Ta2Au2In (I4/mmm)

Ta2Au2In was modelled from Ta2Rh2In (I4/mmm; itself a constructed crystal) by replacing Rh by Au.

r2SCAN: meta-GGA DFT (our DFT code), gave the structure
HSE06: hybrid DFT (our DFT code), relaxed for itself

Computing times, on virtual CPUs of a shared Intel Xeon server
Method | k-points | One run
r2SCAN (our DFT code) | 11×11×11 | 1.9 min on 1 CPU
r2SCAN (VASP) | 11×11×11 | not given
r2SCAN+SOC (our DFT code) | 11×11×11 | 2.6 min on 2 CPUs
HSE06 (our DFT code) | 9×9×9 | 75 s on 8 CPUs
One run is the wall time to compute the 5-atom cell from scratch, at fixed geometry with those k-points, plus any analysis of its bands, orbitals and charges, which differs between methods.

A machine-learned potential finds that this structure, once disturbed, distorts and gains at least 16 meV per atom. The plasma energy is the unscreened one, from the bands' slopes on the Fermi surface, which was sampled on a fine grid of its own, and not on the k-mesh. It is not the plasmon's energy, which is shifted by transitions between bands. Among metals that have been measured, Drude fits to optical data mostly come within 10% of such values for simple and noble metals. They are up to about 40% lower for transition metals and their compounds, and lower still for strongly correlated ones. The mean over directions is a root mean square. Spin-orbit coupling can matter with Au and Ta: in tests on metals with 5d elements, it lowered the plasma energy by 5% typically and 17% at most. The product ρλ of resistivity and mean free path follows from the Fermi surface alone, which was sampled on a fine grid of its own, and not on the k-mesh. It assumes one mean free path λ for all electrons, and gives neither ρ nor λ by itself. The smaller it is, the less resistivity a thin film's or wire's surfaces add. As a guide to real films it is rough: among metals that have been measured, fits to resistivity against thickness match it for some, and are larger for most, at times tenfold. The mean over directions is a harmonic one, and can be far from the value in any one direction: here the values in the basal plane and along c differ by a factor of up to 1.8. Spin-orbit coupling can matter with Au and Ta: in tests on W and Pt, it raised ρλ by 10 to 25%. HSE06 tends to make a metal's bands too wide and its moments too large, so a GGA is often nearer to measurement.

The crystal is tetragonal (I4/mmm). Its primitive cell in POSCAR format:
Ta2Au2In
1.0
0 -3.4317 0
-3.4317 0 0
1.7158 -1.7158 -7.9631
Au In Ta
2 1 2
Direct
0.3918 0.6082 0.2164
0.6082 0.3918 0.7836
0 0 0
0.2062 0.7938 0.5877
0.7938 0.2062 0.4123

At 0 K, PBEsol in our DFT code finds no imaginary vibration at the zone centre, though the machine-learned potential PET-OMAD-S finds almost no stiffness against one strain.

Formation energy (eV/atom): r2SCAN gives −0.012, HSE06 gives −0.009
Volume per atom (Å³): r2SCAN gives 18.75, HSE06 gives 18.81
Drude plasma energy (mean over directions), in eV: r2SCAN gives 5.46
Resistivity times mean free path, ρλ (mean over directions), in 10⁻¹⁶ Ω m²: r2SCAN gives 9.03

It has no band gap in r2SCAN, and the states at the Fermi level are mainly Ta d. It has none in HSE06 either.